Relaxed structures: Fm-3m Au(111) on P-3m1 PtSe2(0001)

7 cells of Au(111) on 4 of PtSe2(0001), with [3-1-2] along [11-20]; the film is strained by −3.0% and −3.0% in the plane and +4.0% along its normal. The learned potential PET-MAD placed the film on the substrate, for up to three pairs of terminations. DFT then relaxed up to 6 Å on each side of the interface, with the rest of the substrate held and the rest of the film rigid, and the same atoms of each slab alone.

The interface (Au35Pt12Se24), relaxed in r2SCAN+rVV10:
71
Lattice="7.4606 0 0 -3.7303 6.461 0 0 0 40.32" pbc="T T F"
Se 1.87 1.076 7.227
Se 5.601 1.076 7.227
Se 0.005 4.306 7.227
Se 3.736 4.306 7.227
Pt -1.86 3.23 8.533
Pt 1.87 3.23 8.533
Pt -3.725 6.46 8.533
Pt 0.005 6.46 8.533
Se 0.003 2.152 9.819
Se 3.733 2.152 9.819
Se -1.863 5.383 9.819
Se 1.868 5.383 9.819
Se 1.865 1.077 12.519
Se 5.595 1.077 12.519
Se 0 4.307 12.519
Se 3.73 4.307 12.519
Pt 0 0 13.821
Pt 3.73 0 13.821
Pt -1.865 3.231 13.821
Pt 1.865 3.231 13.821
Se 0 2.154 15.124
Se 3.73 2.154 15.124
Se -1.865 5.384 15.124
Se 1.865 5.384 15.124
Se 1.865 1.071 17.797
Se 5.599 1.064 17.782
Se 0.006 4.309 17.781
Se 3.721 4.302 17.784
Pt 1.867 3.231 19.09
Pt 5.596 3.227 19.063
Pt 0.005 6.452 19.087
Pt 3.723 6.453 19.089
Se 3.763 2.134 20.404
Se -0.004 2.18 20.394
Se -1.888 5.36 20.401
Se 1.861 5.381 20.422
Au 4.612 1.873 23.032
Au -0.162 2.796 23.025
Au -2.304 4.664 23.034
Au 6.742 0.037 23.133
Au 1.959 0.958 23.139
Au 2.506 3.732 23.14
Au 0.363 5.557 23.117
Au 5.676 3.089 25.497
Au 5.139 0.327 25.581
Au 0.343 1.247 25.583
Au 3.018 2.166 25.591
Au 0.874 4.003 25.575
Au 3.554 4.935 25.586
Au -1.25 5.852 25.582
Au 3.538 0.586 28.009
Au 6.202 1.509 28.009
Au 1.406 2.432 28.009
Au 4.071 3.355 28.009
Au -0.725 4.278 28.009
Au 1.939 5.201 28.009
Au -2.857 6.124 28.009
Au 1.946 0.891 30.488
Au 4.61 1.815 30.488
Au -0.186 2.738 30.488
Au 2.479 3.661 30.488
Au -2.317 4.584 30.488
Au 0.347 5.507 30.488
Au 3.012 6.43 30.488
Au 5.144 0.278 33.03
Au 0.348 1.201 33.03
Au 3.012 2.124 33.03
Au 5.677 3.047 33.03
Au 0.881 3.97 33.03
Au 3.545 4.893 33.03
Au -1.251 5.816 33.03

The strained slab of Fm-3m Au(111) alone (Au35), relaxed in r2SCAN+rVV10:
35
Lattice="7.4606 0 0 -3.7303 6.461 0 0 0 24" pbc="T T F"
Au 6.752 0.021 7.024
Au 1.956 0.944 7.024
Au 4.62 1.867 7.024
Au -0.176 2.791 7.024
Au 2.489 3.713 7.024
Au -2.307 4.636 7.024
Au 0.357 5.56 7.024
Au 5.147 0.329 9.548
Au 0.351 1.252 9.549
Au 3.015 2.175 9.549
Au -1.781 3.098 9.549
Au 0.884 4.021 9.549
Au 3.548 4.944 9.549
Au -1.248 5.867 9.549
Au 3.54 0.633 12.004
Au 6.204 1.556 12.004
Au 1.408 2.479 12.004
Au 4.073 3.402 12.004
Au -0.723 4.325 12.004
Au 1.941 5.248 12.004
Au -2.855 6.171 12.004
Au 6.744 0.015 14.483
Au 1.948 0.938 14.483
Au 4.612 1.861 14.483
Au -0.184 2.784 14.483
Au 2.481 3.707 14.483
Au -2.315 4.63 14.483
Au 0.349 5.553 14.483
Au 5.146 0.325 17.024
Au 0.35 1.248 17.024
Au 3.014 2.171 17.024
Au -1.782 3.094 17.024
Au 0.883 4.017 17.024
Au 3.547 4.94 17.024
Au -1.249 5.863 17.024
